Relaxed point defects in SmScS2Se (Pna21)

Each is one defect in a periodic cell, named by the atoms that it adds and removes. Nearby atoms may have rearranged, and its site needn't be the most stable one. Unless it was free, the lattice is the bulk crystal's, which may come from another functional.

Sc in place of one S atom (S23Sc13Se12Sm12, charge +5), relaxed in r2SCAN:
60
Lattice="7.2643 -6.5682 0 0 -6.5682 9.5399 -7.2643 -6.5682 -9.5399" pbc="T T T"
Se -5.017 -8.741 -8.886
Sm 0.585 -13.347 -7.119
S -0.299 -10.696 -7.122
Sm -2.926 -9.783 -7.121
S -4.996 -8.643 -5.537
S -1.439 -7.64 -5.497
S -1.296 -14.294 -5.315
Sc -7.186 -9.845 -4.796
Sc -0.028 -9.798 -4.789
Se -2.516 -4.472 -4.778
Se 1.397 -11.997 -4.374
Sc -3.708 -6.902 -4.436
Se -2.298 -10.961 -3.997
Sm -0.596 -13.129 -2.572
Sm 2.851 -9.934 -2.493
S 0.354 -15.651 -2.353
S -3.22 -14.094 -2.445
S 0.229 -9.043 -2.394
S -3.189 -7.684 -2.255
S 3.938 -7.415 -2.342
Sm -0.634 -6.44 -2.23
Sm -4.416 -10.174 -2.094
S -2.315 -4.467 -0.911
S 1.317 -11.941 -0.826
S 1.352 -5.39 -0.563
S -5.967 -12.024 -0.436
Sc -3.797 -13.305 -0.288
Sc 3.537 -12.948 -0.13
Sc -0.105 -16.51 0.033
Sc 0.014 -9.918 -0.027
Sc 3.563 -6.529 0.013
Sc -0.14 -3.406 -0.023
S -2.667 -11.035 0.283
Se -1.239 -7.608 0.539
Se 2.209 -15.203 0.587
Se 2.302 -8.802 0.609
Se -1.374 -14.152 0.662
Se 5.851 -7.765 0.654
S 3.526 -12.422 2.371
Sc -1.959 -12.223 2.407
S -0.041 -10.771 2.392
Sm -2.87 -8.95 2.439
S 3.365 -5.747 2.419
S -0.355 -4.17 2.396
Sm 1.031 -13.468 2.544
Sm 0.775 -6.7 2.475
Sm 4.343 -9.673 2.569
S 2.265 -8.663 4.189
S 2.277 -15.208 4.285
S -1.262 -7.62 4.279
Sc 3.668 -6.603 4.747
Sc 0.058 -9.729 4.801
Sc 3.689 -13.086 4.895
Se 1.307 -12.003 5.396
Se 4.971 -10.903 5.444
Se 1.384 -5.439 5.483
S 0.261 -8.991 7.179
Sm 2.834 -10.075 7.266
Sm -0.752 -6.4 7.28
S 4.933 -10.988 9.009

Sc in place of one S atom (S23Sc13Se12Sm12, charge -1, atomic moments summing to 1.3 μB), loosely relaxed in r2SCAN:
60
Lattice="7.2643 -6.5682 0 0 -6.5682 9.5399 -7.2643 -6.5682 -9.5399" pbc="T T T"
Se -5.044 -8.857 -8.942
Sm 0.831 -13.273 -7.125
S -0.375 -10.745 -7.125
Sm -2.932 -9.593 -7.09
S -1.425 -7.643 -5.49
S -1.305 -14.253 -5.374
S -5.056 -8.733 -5.443
Sc 0.016 -16.348 -4.758
Sc -3.583 -13.161 -4.78
Sc -0.023 -9.707 -4.821
Sc -3.767 -6.794 -4.64
Se -2.4 -4.469 -4.425
Se 1.281 -12.006 -4.244
Se -2.343 -10.931 -4.039
Sm 2.815 -9.989 -2.452
S -3.306 -14.138 -2.442
S 0.25 -8.94 -2.389
S 3.91 -7.443 -2.358
S 0.309 -15.544 -2.337
Sm -0.784 -12.976 -2.342
S -3.318 -7.571 -2.32
Sm -0.797 -6.376 -2.345
Sm -4.425 -10.118 -2.135
S -2.343 -4.456 -0.797
S 1.323 -11.945 -0.72
S 1.284 -5.456 -0.63
S -5.989 -12.024 -0.47
S -2.372 -11.155 -0.361
Sc -3.806 -13.279 -0.154
Sc -0.091 -16.488 0.04
Sc 3.546 -13.034 -0.047
Sc -0.112 -9.951 -0.034
Sc 3.56 -6.518 0.016
Sc -0.135 -3.407 0.005
Se -1.338 -14.246 0.623
Se 2.285 -8.764 0.624
Se -1.313 -7.619 0.582
Se 2.275 -15.276 0.659
Se 5.898 -7.712 0.66
Sc -2.269 -12.314 2.323
S 3.399 -12.226 2.377
S -0.267 -10.712 2.397
S 3.272 -5.644 2.409
S -0.377 -4.224 2.413
Sm 4.359 -9.63 2.533
Sm 0.759 -6.782 2.462
Sm 0.882 -13.355 2.587
Sm -2.837 -9.224 2.561
S 2.264 -8.652 4.166
S 2.276 -15.215 4.258
S -1.252 -7.606 4.308
Sc 3.701 -13.152 4.779
Sc 0.023 -9.766 4.76
Se 1.31 -12.014 5.379
Se 4.924 -10.899 5.434
Se 1.346 -5.426 5.494
S 0.235 -9 7.187
Sm 6.47 -12.974 7.254
Sm 2.795 -10.09 7.269
S 4.932 -11.033 8.935

Sc in place of one S atom (S23Sc13Se12Sm12, charge -3), relaxed in r2SCAN:
60
Lattice="7.2643 -6.5682 0 0 -6.5682 9.5399 -7.2643 -6.5682 -9.5399" pbc="T T T"
Se -4.885 -8.717 -8.875
S -0.284 -10.765 -7.158
Sm 0.809 -13.343 -7.072
Sm -2.836 -9.745 -7.051
S -1.305 -14.326 -5.392
S -4.933 -8.719 -5.39
S -1.386 -7.733 -5.436
Sc -0.006 -9.788 -4.778
Sc -7.195 -9.833 -4.743
Sc -3.582 -6.626 -4.739
Se 1.22 -12.16 -4.259
Se -2.344 -11.007 -4.155
Se -2.3 -4.368 -3.838
Sm 2.417 -10.028 -2.652
S 0.309 -15.506 -2.365
S -0.03 -8.974 -2.369
S 3.954 -7.588 -2.365
S -3.328 -7.43 -2.353
S -3.31 -14.058 -2.331
Sm -0.802 -12.926 -2.27
Sm -4.384 -9.96 -2.28
Sm -0.769 -6.346 -2.166
Sc 5.069 -9.638 -1.296
S 1.304 -11.936 -0.705
S -5.927 -11.98 -0.602
S -2.326 -10.988 -0.585
S 1.465 -5.488 -0.639
Sc 3.615 -12.79 -0.073
Sc -0.023 -16.472 -0.003
Sc -3.666 -13.027 0.049
Sc -0.051 -9.883 -0.009
Sc 3.633 -6.552 0.01
Sc 0.181 -3.54 0.249
Se 2.477 -8.936 0.5
Se 2.331 -15.184 0.573
Se -1.311 -14.231 0.643
Se 5.947 -7.846 0.652
Se -1.291 -7.58 0.67
S 3.328 -12.255 2.403
S -0.343 -10.724 2.43
Sm -2.862 -9.529 2.43
S 3.329 -5.763 2.418
Sm 0.772 -13.3 2.505
S -3.925 -12.134 2.459
S -0.315 -4.373 2.54
Sm 4.443 -9.738 2.556
Sm 0.806 -6.899 2.577
S 2.263 -15.279 4.162
S 2.271 -8.759 4.208
S -1.347 -7.759 4.229
Sc 3.665 -13.202 4.797
Sc 3.706 -6.718 4.788
Sc -0.002 -9.839 4.855
Se 1.301 -12.08 5.437
Se 4.962 -10.969 5.445
Se 1.374 -5.497 5.463
Sm 6.472 -12.92 7.229
Sm 2.844 -10.024 7.28
S 0.217 -9.034 7.327
S 4.99 -11.032 8.965

Sc in place of one S atom (S23Sc13Se12Sm12, charge +2, atomic moments summing to 0.7 μB), loosely relaxed in r2SCAN:
60
Lattice="7.2643 -6.5682 0 0 -6.5682 9.5399 -7.2643 -6.5682 -9.5399" pbc="T T T"
Se -5.043 -8.815 -8.927
Sm 0.789 -13.302 -7.109
S -0.35 -10.727 -7.121
Sm -2.952 -9.682 -7.104
S -1.419 -7.657 -5.46
S -1.302 -14.255 -5.351
S -5.04 -8.746 -5.45
Sc 0.017 -16.376 -4.769
Sc -0.035 -9.771 -4.795
Sc -3.77 -6.846 -4.553
Se -2.413 -4.507 -4.455
Se 1.306 -11.998 -4.265
Se -2.323 -10.945 -4.038
S -3.31 -14.079 -2.43
Sm -0.733 -13.041 -2.387
Sm 2.842 -9.969 -2.441
S 0.255 -8.967 -2.404
S 3.915 -7.426 -2.357
S 0.296 -15.585 -2.336
S -3.276 -7.604 -2.285
Sm -0.757 -6.379 -2.32
Sm -4.432 -10.123 -2.16
S -2.344 -4.441 -0.791
S 1.312 -11.933 -0.729
S 1.3 -5.415 -0.619
S -6.002 -11.999 -0.462
Sc -3.839 -13.254 -0.187
S -2.451 -11.086 -0.216
Sc 3.55 -12.991 -0.075
Sc -0.08 -9.904 -0.054
Sc -0.124 -16.499 0.037
Sc 3.543 -6.513 0.017
Sc -0.135 -3.392 -0.005
Se 2.232 -15.25 0.614
Se -1.37 -14.184 0.64
Se 2.264 -8.752 0.636
Se -1.294 -7.593 0.574
Se 5.897 -7.695 0.658
Sc -2.235 -12.32 2.421
S 3.418 -12.272 2.378
S -0.263 -10.751 2.382
Sm -2.864 -9.223 2.431
S 3.319 -5.682 2.413
S -0.372 -4.177 2.406
Sm 0.958 -13.394 2.508
Sm 4.354 -9.622 2.529
Sm 0.754 -6.712 2.481
S 2.287 -15.224 4.224
S 2.261 -8.669 4.184
S -1.306 -7.655 4.216
Sc 3.672 -6.61 4.747
Sc 3.692 -13.123 4.831
Sc 0.01 -9.761 4.781
Se 1.306 -12.017 5.375
Se 4.938 -10.92 5.442
Se 1.333 -5.448 5.47
S 0.223 -8.999 7.169
Sm 6.483 -12.971 7.282
Sm 2.802 -10.058 7.251
S 4.918 -10.997 8.967

Sc in place of one S atom (S23Sc13Se12Sm12, charge +4, atomic moments summing to 0.5 μB), loosely relaxed in r2SCAN:
60
Lattice="7.2643 -6.5682 0 0 -6.5682 9.5399 -7.2643 -6.5682 -9.5399" pbc="T T T"
Se -5.051 -8.799 -8.909
Sm 0.679 -13.339 -7.113
S -0.345 -10.725 -7.118
Sm -2.955 -9.75 -7.122
S -5.04 -8.717 -5.5
S -1.446 -7.647 -5.509
S -1.303 -14.278 -5.315
Sc -7.231 -9.852 -4.779
Sc -0.038 -9.784 -4.802
Se -2.505 -4.481 -4.674
Sc -3.77 -6.885 -4.522
Se 1.343 -11.996 -4.33
Se -2.309 -10.954 -3.991
Sm -0.65 -13.127 -2.516
Sm 2.83 -9.942 -2.494
S -3.285 -14.032 -2.398
S 0.226 -8.995 -2.409
S 0.325 -15.648 -2.342
S -3.253 -7.642 -2.3
S 3.911 -7.418 -2.348
Sm -0.708 -6.4 -2.291
Sm -4.427 -10.169 -2.103
S -2.353 -4.452 -0.884
S 1.283 -11.934 -0.78
S 1.316 -5.399 -0.613
S -6.003 -12.018 -0.432
Sc -3.847 -13.279 -0.181
Sc 3.521 -12.962 -0.13
Sc -0.121 -16.511 0.047
Sc -0.042 -9.898 -0.048
Sc 3.535 -6.518 0.014
Sc -0.158 -3.408 -0.016
S -2.615 -11.015 0.154
Se -1.269 -7.573 0.526
Se 2.201 -15.209 0.605
Se -1.371 -14.163 0.65
Se 2.266 -8.779 0.628
Se 5.855 -7.737 0.663
S 3.502 -12.372 2.362
Sc -2.108 -12.298 2.393
S -0.201 -10.71 2.388
Sm -2.852 -9.006 2.418
S 3.33 -5.726 2.423
S -0.384 -4.18 2.399
Sm 1.005 -13.379 2.514
Sm 0.755 -6.705 2.482
Sm 4.332 -9.646 2.558
S 2.263 -15.203 4.235
S 2.257 -8.663 4.205
S -1.29 -7.621 4.262
Sc 0.029 -9.737 4.793
Sc 3.661 -6.597 4.759
Sc 3.671 -13.103 4.874
Se 1.291 -12.005 5.366
Se 4.932 -10.908 5.449
Se 1.351 -5.453 5.488
S 0.214 -9 7.174
Sm 6.482 -12.967 7.29
Sm 2.805 -10.04 7.26
S 4.908 -10.983 8.997

Sc in place of one S atom (S23Sc13Se12Sm12, charge -2, atomic moments summing to 0.6 μB), loosely relaxed in r2SCAN:
60
Lattice="7.2643 -6.5682 0 0 -6.5682 9.5399 -7.2643 -6.5682 -9.5399" pbc="T T T"
Se -4.868 -8.725 -8.859
S -0.297 -10.767 -7.164
Sm 0.794 -13.333 -7.056
Sm -2.842 -9.717 -7.007
S -1.329 -14.321 -5.388
S -4.945 -8.711 -5.363
S -1.369 -7.715 -5.422
Sc -0.014 -9.792 -4.79
Sc -7.207 -9.809 -4.733
Sc -3.58 -6.629 -4.739
Se 1.224 -12.153 -4.251
Se -2.348 -11.001 -4.145
Se -2.292 -4.372 -3.86
Sm 2.423 -10.041 -2.641
S 0.303 -15.519 -2.355
S -0.021 -9.009 -2.367
S 3.96 -7.586 -2.362
S -3.332 -14.05 -2.33
Sm -0.801 -12.952 -2.276
Sm -4.385 -9.965 -2.279
S -3.333 -7.419 -2.344
Sm -0.745 -6.379 -2.214
Sc -2.153 -3.104 -1.295
S 1.273 -11.943 -0.678
S -5.939 -11.985 -0.596
S -2.328 -10.992 -0.574
S 1.454 -5.505 -0.627
Sc 3.593 -12.814 -0.073
Sc -0.026 -16.476 0.006
Sc -3.674 -13.025 0.049
Sc -0.054 -9.88 -0.001
Sc 3.641 -6.553 0.029
Sc 0.18 -3.536 0.232
Se 2.454 -8.911 0.52
Se 2.325 -15.205 0.582
Se -1.325 -14.239 0.644
Se -1.306 -7.582 0.649
Se 5.947 -7.838 0.657
S 3.334 -12.25 2.402
S -0.343 -10.728 2.432
Sm -2.879 -9.551 2.426
S 3.332 -5.743 2.419
Sm 0.772 -13.306 2.483
S -3.929 -12.15 2.454
Sm 0.801 -6.863 2.54
S -0.318 -4.346 2.529
Sm 4.437 -9.73 2.564
S 2.275 -15.278 4.174
S 2.274 -8.745 4.208
S -1.324 -7.751 4.219
Sc 3.677 -13.213 4.783
Sc 0.004 -9.837 4.833
Sc 3.693 -6.694 4.795
Se 1.343 -12.045 5.43
Se 4.955 -10.977 5.441
Se 1.37 -5.476 5.45
Sm 6.494 -12.918 7.209
Sm 2.874 -10.039 7.297
S 0.244 -9.026 7.291
S 5 -11.056 8.94

Sc in place of one Se atom (S24Sc13Se11Sm12, charge +1, atomic moments summing to 1.3 μB), loosely relaxed in r2SCAN:
60
Lattice="7.2643 -6.5682 0 0 -6.5682 9.5399 -7.2643 -6.5682 -9.5399" pbc="T T T"
Se -4.988 -8.652 -8.909
S -0.342 -10.783 -7.227
Sm -2.918 -9.664 -7.06
Sm 0.739 -13.446 -6.996
S -1.357 -14.339 -5.396
S -1.354 -7.708 -5.43
S -4.947 -8.679 -5.343
Sc -7.233 -9.807 -4.755
Sc 0.057 -9.73 -4.82
Sc -3.571 -6.596 -4.757
Se 1.331 -11.993 -4.16
Se -2.272 -10.953 -4.203
Se -2.264 -4.376 -4.114
S 0.373 -15.355 -2.436
S -3.335 -13.958 -2.374
Sm -4.353 -9.97 -2.417
S 0.365 -8.969 -2.417
S 3.907 -7.535 -2.419
Sm -0.782 -12.849 -2.303
S -3.341 -7.407 -2.341
Sm -0.74 -6.401 -2.266
Sm 2.897 -10.13 -2.217
S 1.347 -5.36 -0.651
S 1.325 -12.036 -0.555
S -5.854 -11.629 -0.586
S -2.337 -10.894 -0.6
S -2.309 -4.494 -0.523
Sc -0.341 -16.302 -0.259
Sc 3.541 -6.536 -0.053
Sc -3.714 -12.992 -0.05
Sc -0.029 -9.912 -0.036
Sc -0.053 -3.343 -0.015
Sc 3.589 -13.144 0.057
Se -1.41 -14.134 0.645
Se 2.316 -8.748 0.625
Se -1.271 -7.647 0.618
Se 5.952 -7.633 0.593
Sc 1.931 -16.697 1.541
Sm 0.741 -13.205 2.395
S 3.368 -12.292 2.401
S -3.97 -12.101 2.399
S -0.096 -10.612 2.393
S 3.335 -5.681 2.374
S -0.248 -4.13 2.404
Sm 4.407 -9.719 2.454
Sm 0.786 -6.728 2.499
Sm -2.532 -9.501 2.579
S 2.234 -15.294 3.758
S 2.346 -8.696 4.195
S -1.25 -7.651 4.282
Sc 3.655 -13.234 4.733
Sc 3.693 -6.626 4.738
Sc 0.099 -9.79 4.795
Se 1.321 -12.081 5.37
Se 4.955 -10.992 5.377
Se 1.334 -5.457 5.426
Sm 6.449 -13.005 7.218
Sm 2.87 -9.982 7.168
S 0.313 -8.955 7.184
S 4.868 -11.043 8.86

Sc in place of one Se atom (S24Sc13Se11Sm12, charge +3, atomic moments summing to 1.1 μB), loosely relaxed in r2SCAN:
60
Lattice="7.2643 -6.5682 0 0 -6.5682 9.5399 -7.2643 -6.5682 -9.5399" pbc="T T T"
Se -4.971 -8.632 -8.915
S -0.37 -10.808 -7.257
Sm -2.947 -9.676 -7.053
Sm 0.714 -13.524 -6.984
S -1.36 -14.358 -5.373
S -1.365 -7.71 -5.407
S -4.941 -8.696 -5.323
Sc 0.023 -9.733 -4.801
Sc 0.016 -16.405 -4.742
Sc -3.584 -6.61 -4.719
Se 1.341 -11.975 -4.178
Se -2.26 -10.978 -4.246
Se -2.264 -4.375 -4.141
Sm -4.33 -10.004 -2.494
S 0.402 -15.347 -2.429
S -3.325 -13.954 -2.374
S 0.359 -8.968 -2.429
S 3.888 -7.526 -2.43
Sm -0.768 -12.833 -2.323
S -3.351 -7.417 -2.316
Sm -0.732 -6.399 -2.277
Sm 2.893 -10.113 -2.242
S 1.341 -5.369 -0.651
S -5.824 -11.562 -0.559
S -2.313 -10.906 -0.647
S -2.293 -4.451 -0.559
S 1.328 -12.041 -0.541
Sc -0.394 -16.306 -0.326
Sc -3.674 -12.987 -0.069
Sc -0.026 -9.895 -0.061
Sc 3.525 -6.547 -0.051
Sc 3.648 -13.006 0.025
Sc -0.016 -3.335 0.002
Se 2.306 -8.752 0.617
Se -1.305 -7.656 0.627
Se 5.95 -7.639 0.585
Se -1.385 -14.161 0.668
Sc 1.896 -16.822 1.656
S 3.354 -12.324 2.389
S -3.944 -12.127 2.396
S -0.08 -10.55 2.398
S 3.341 -5.697 2.368
S -0.243 -4.109 2.41
Sm 0.673 -13.132 2.453
Sm 4.402 -9.702 2.453
Sm 0.786 -6.709 2.494
Sm -2.507 -9.497 2.627
S 2.208 -15.281 3.73
S 2.349 -8.708 4.199
S -1.25 -7.643 4.3
Sc 3.686 -6.645 4.728
Sc 3.659 -13.203 4.752
Sc 0.126 -9.767 4.827
Se 1.314 -12.082 5.359
Se 4.952 -10.999 5.378
Se 1.331 -5.474 5.433
Sm 2.876 -9.97 7.17
S 0.317 -8.964 7.198
Sm -0.821 -6.467 7.215
S 4.868 -11.052 8.854

Sc in place of one Se atom (S24Sc13Se11Sm12, charge +5), relaxed in r2SCAN:
60
Lattice="7.2643 -6.5682 0 0 -6.5682 9.5399 -7.2643 -6.5682 -9.5399" pbc="T T T"
Se -4.923 -8.678 -8.913
S -0.256 -10.792 -7.353
Sm 0.702 -13.595 -6.982
Sm -2.926 -9.721 -7.028
S -1.357 -7.729 -5.441
S -1.296 -14.351 -5.253
S -4.918 -8.751 -5.292
Sc 0.09 -9.714 -4.88
Sc -7.213 -9.899 -4.751
Sc -3.569 -6.693 -4.634
Se 1.411 -11.929 -4.215
Se -2.154 -10.992 -4.221
Se -2.249 -4.395 -4.145
Sm -0.619 -13.059 -2.49
Sm -4.302 -10.111 -2.528
S 3.838 -7.54 -2.49
S 0.45 -15.523 -2.369
S -3.309 -13.783 -2.351
S 0.313 -8.995 -2.449
S -3.364 -7.475 -2.256
Sm -0.728 -6.401 -2.265
Sm 2.881 -10.106 -2.232
S 1.346 -5.357 -0.669
S -5.927 -11.739 -0.632
S -2.273 -4.411 -0.604
S 1.237 -12.033 -0.539
Sc -0.496 -16.5 -0.314
S -2.885 -10.495 -0.067
Sc -0.07 -9.795 -0.064
Sc 3.478 -6.601 -0.104
Sc -3.625 -13.075 -0.009
Sc 3.673 -12.891 0.013
Sc -0.001 -3.341 0.01
Se -1.294 -14.206 0.594
Se 2.283 -8.78 0.607
Se 5.924 -7.662 0.59
Se -1.315 -7.571 0.689
Sc -5.176 -10.509 1.429
S 3.386 -5.738 2.348
S 3.309 -12.228 2.365
S 0.019 -10.431 2.408
S -0.237 -4.093 2.409
Sm 0.617 -13.004 2.481
S -3.967 -12.284 2.471
Sm 4.413 -9.656 2.471
Sm 0.798 -6.694 2.517
Sm -2.425 -9.59 2.736
S 2.226 -15.285 3.342
S 2.407 -8.717 4.265
S -1.243 -7.661 4.31
Sc 3.677 -13.155 4.694
Sc 3.715 -6.608 4.703
Sc 0.18 -9.76 4.879
Se 1.314 -12.114 5.347
Se 4.955 -10.999 5.367
Se 1.334 -5.533 5.402
Sm 2.896 -9.88 7.156
S 0.327 -8.968 7.219
Sm -0.854 -6.513 7.17
S 4.79 -11.102 8.805

Sc in place of one Se atom (S24Sc13Se11Sm12, charge -1, atomic moments summing to 1.3 μB), loosely relaxed in r2SCAN:
60
Lattice="7.2643 -6.5682 0 0 -6.5682 9.5399 -7.2643 -6.5682 -9.5399" pbc="T T T"
Se -4.985 -8.66 -8.894
S -0.326 -10.797 -7.255
Sm -2.895 -9.67 -7.079
Sm 0.782 -13.45 -6.944
S -1.35 -7.738 -5.472
S -1.37 -14.338 -5.402
S -4.926 -8.72 -5.321
Sc 0.094 -9.741 -4.863
Sc -7.22 -9.806 -4.783
Sc -3.552 -6.624 -4.777
Se 1.339 -12.004 -4.163
Se -2.259 -10.964 -4.211
Se -2.259 -4.408 -4.091
S 0.372 -15.343 -2.457
Sm -4.373 -9.957 -2.456
S -3.33 -13.974 -2.382
S 0.361 -8.976 -2.425
S 3.916 -7.564 -2.413
Sm -0.794 -12.854 -2.301
S -3.319 -7.421 -2.331
Sm 2.893 -10.144 -2.199
Sm -0.74 -6.403 -2.231
S 1.362 -5.353 -0.657
S 1.329 -12.043 -0.573
S -5.856 -11.652 -0.628
S -2.362 -10.872 -0.6
S -2.307 -4.51 -0.509
Sc -0.305 -16.308 -0.256
Sc -3.74 -12.963 -0.05
Sc 3.558 -6.532 -0.059
Sc -0.039 -9.929 -0.031
Sc -0.055 -3.334 -0.014
Sc 3.578 -13.198 0.067
Se -1.419 -14.137 0.612
Se 2.326 -8.754 0.622
Se 5.962 -7.637 0.616
Se -1.278 -7.673 0.654
Sc 1.966 -16.708 1.482
Sm 0.746 -13.241 2.375
S 3.351 -12.284 2.398
S -3.959 -12.113 2.4
S -0.031 -10.63 2.382
S 3.32 -5.676 2.364
S -0.257 -4.182 2.393
Sm 4.419 -9.738 2.464
Sm 0.791 -6.779 2.527
Sm -2.494 -9.605 2.691
S 2.254 -15.318 3.726
S 2.354 -8.707 4.201
S -1.252 -7.653 4.301
Sc 3.656 -13.273 4.721
Sc 3.691 -6.635 4.734
Sc 0.087 -9.805 4.782
Se 1.314 -12.113 5.376
Se 4.95 -10.992 5.367
Se 1.329 -5.476 5.421
Sm 2.859 -9.999 7.144
Sm 6.447 -12.975 7.225
S 0.315 -8.947 7.189
S 4.876 -11.045 8.847

Sc in place of one Se atom (S24Sc13Se11Sm12, charge -3), loosely relaxed in r2SCAN:
60
Lattice="7.2643 -6.5682 0 0 -6.5682 9.5399 -7.2643 -6.5682 -9.5399" pbc="T T T"
Se -4.986 -8.669 -8.88
S -0.314 -10.789 -7.281
Sm -2.876 -9.669 -7.084
Sm 0.826 -13.437 -6.893
S -1.34 -7.75 -5.511
S -1.394 -14.342 -5.422
S -4.904 -8.736 -5.299
Sc 0.124 -9.751 -4.882
Sc -7.205 -9.788 -4.799
Sc -3.526 -6.642 -4.788
Se 1.343 -12.01 -4.158
Se -2.252 -10.958 -4.192
Se -2.273 -4.388 -4.08
S 0.363 -15.31 -2.475
Sm -4.4 -9.941 -2.456
S -3.353 -13.974 -2.379
S 0.357 -8.955 -2.429
S 3.915 -7.577 -2.409
Sm -0.823 -12.852 -2.295
S -3.306 -7.42 -2.339
Sm 2.872 -10.171 -2.152
Sm -0.749 -6.373 -2.195
S -5.861 -11.632 -0.651
S 1.38 -5.343 -0.655
S 1.295 -12.052 -0.569
S -2.402 -10.843 -0.564
S -2.301 -4.497 -0.494
Sc -0.293 -16.285 -0.267
Sc 3.572 -6.533 -0.06
Sc -3.766 -12.956 -0.03
Sc -0.054 -9.925 -0.029
Sc -0.055 -3.324 -0.009
Sc 3.553 -13.218 0.055
Se -1.432 -14.125 0.586
Se 2.33 -8.76 0.626
Se 5.977 -7.632 0.635
Se -1.281 -7.654 0.654
Sc 2 -16.733 1.472
Sm 0.743 -13.267 2.34
S 3.33 -12.275 2.394
S -3.933 -12.101 2.408
S -0.039 -10.648 2.387
S 3.305 -5.664 2.369
S -0.262 -4.222 2.393
Sm 4.435 -9.747 2.454
Sm 0.798 -6.803 2.533
Sm -2.488 -9.577 2.649
S 2.265 -15.32 3.691
S 2.352 -8.715 4.19
S -1.252 -7.66 4.292
Sc 3.645 -13.302 4.718
Sc 3.69 -6.635 4.734
Sc 0.076 -9.816 4.781
Se 1.309 -12.12 5.39
Se 4.95 -11.007 5.371
Se 1.322 -5.484 5.422
Sm 6.444 -12.954 7.245
Sm 2.862 -10.024 7.156
S 0.33 -8.941 7.186
S 4.901 -11.049 8.848

Sc in place of one Se atom (S24Sc13Se11Sm12, charge +2, atomic moments summing to 1.7 μB), loosely relaxed in r2SCAN:
60
Lattice="7.2643 -6.5682 0 0 -6.5682 9.5399 -7.2643 -6.5682 -9.5399" pbc="T T T"
Se -4.975 -8.649 -8.904
S -0.34 -10.797 -7.242
Sm -2.922 -9.679 -7.058
Sm 0.73 -13.469 -6.985
S -1.357 -14.336 -5.375
S -1.365 -7.715 -5.412
S -4.938 -8.696 -5.328
Sc 0.022 -16.378 -4.753
Sc 0.048 -9.741 -4.831
Sc -3.58 -6.604 -4.743
Se 1.344 -11.977 -4.163
Se -2.254 -10.973 -4.225
Se -2.26 -4.378 -4.114
Sm -4.338 -10.002 -2.495
S 0.394 -15.367 -2.419
S -3.325 -13.956 -2.375
S 0.36 -8.971 -2.43
S 3.889 -7.534 -2.435
Sm -0.766 -12.859 -2.313
S -3.355 -7.415 -2.318
Sm -0.736 -6.406 -2.267
Sm 2.892 -10.118 -2.221
S -5.829 -11.606 -0.604
S -2.331 -10.9 -0.626
S 1.337 -5.371 -0.645
S 1.322 -12.043 -0.538
S -2.297 -4.472 -0.541
Sc -0.374 -16.339 -0.27
Sc -3.697 -12.993 -0.057
Sc -0.036 -9.894 -0.057
Sc 3.532 -6.548 -0.059
Sc -0.024 -3.336 0.004
Sc 3.632 -13.054 0.05
Se 2.313 -8.755 0.617
Se -1.306 -7.666 0.645
Se 5.95 -7.639 0.592
Se -1.388 -14.145 0.653
Sc 1.928 -16.709 1.535
S 3.335 -12.276 2.396
S -3.979 -12.111 2.397
S -0.054 -10.548 2.396
S 3.335 -5.695 2.365
S -0.247 -4.128 2.409
Sm 0.677 -13.13 2.452
Sm 4.414 -9.696 2.456
Sm 0.781 -6.727 2.501
Sm -2.526 -9.568 2.664
S 2.211 -15.262 3.705
S 2.355 -8.702 4.2
S -1.256 -7.648 4.301
Sc 3.661 -13.217 4.727
Sc 3.686 -6.632 4.732
Sc 0.119 -9.765 4.821
Se 1.315 -12.078 5.37
Se 4.951 -10.992 5.371
Se 1.322 -5.463 5.414
Sm 2.878 -9.975 7.171
S 0.321 -8.956 7.199
Sm -0.823 -6.454 7.209
S 4.858 -11.062 8.846

Sc in place of one Se atom (S24Sc13Se11Sm12, charge +4, atomic moments summing to 0.4 μB), relaxed in r2SCAN:
60
Lattice="7.2643 -6.5682 0 0 -6.5682 9.5399 -7.2643 -6.5682 -9.5399" pbc="T T T"
Se -4.959 -8.633 -8.921
S -0.383 -10.804 -7.282
Sm 0.712 -13.561 -6.979
Sm -2.969 -9.673 -7.035
S -1.361 -14.367 -5.364
S -1.361 -7.698 -5.411
S -4.94 -8.693 -5.306
Sc 0.015 -9.727 -4.791
Sc -7.243 -9.843 -4.736
Sc -3.574 -6.605 -4.701
Se -2.251 -10.983 -4.252
Se 1.339 -11.972 -4.19
Se -2.275 -4.353 -4.155
Sm -4.316 -9.999 -2.498
S 0.402 -15.355 -2.418
S -3.317 -13.95 -2.367
S 0.364 -8.959 -2.432
S 3.883 -7.538 -2.435
Sm -0.757 -12.833 -2.331
S -3.351 -7.408 -2.31
Sm -0.735 -6.381 -2.287
Sm 2.896 -10.119 -2.246
S 1.346 -5.371 -0.651
S -2.321 -10.898 -0.628
S -2.292 -4.439 -0.558
S 1.307 -12.051 -0.509
S -5.822 -11.547 -0.542
Sc -0.458 -16.369 -0.379
Sc -3.638 -13.004 -0.067
Sc -0.022 -9.875 -0.076
Sc 3.51 -6.577 -0.05
Sc 3.648 -12.981 0.014
Sc -0.011 -3.342 0.009
Se 2.303 -8.771 0.627
Se -1.288 -7.629 0.607
Se 5.954 -7.64 0.582
Se -1.339 -14.21 0.671
Sc 1.88 -16.91 1.684
S 3.376 -12.353 2.396
S -3.917 -12.124 2.395
S -0.137 -10.521 2.402
S 3.356 -5.704 2.366
S -0.233 -4.098 2.415
Sm 0.677 -13.064 2.471
Sm 4.406 -9.705 2.456
Sm 0.798 -6.691 2.494
Sm -2.496 -9.372 2.602
S 2.194 -15.301 3.684
S 2.349 -8.717 4.201
S -1.242 -7.639 4.297
Sc 3.688 -6.648 4.727
Sc 3.655 -13.169 4.779
Sc 0.131 -9.764 4.843
Se 1.311 -12.088 5.349
Se 4.952 -11 5.382
Se 1.333 -5.478 5.444
Sm 2.867 -9.952 7.164
S 0.305 -8.979 7.202
Sm -0.823 -6.49 7.215
S 4.838 -11.084 8.826
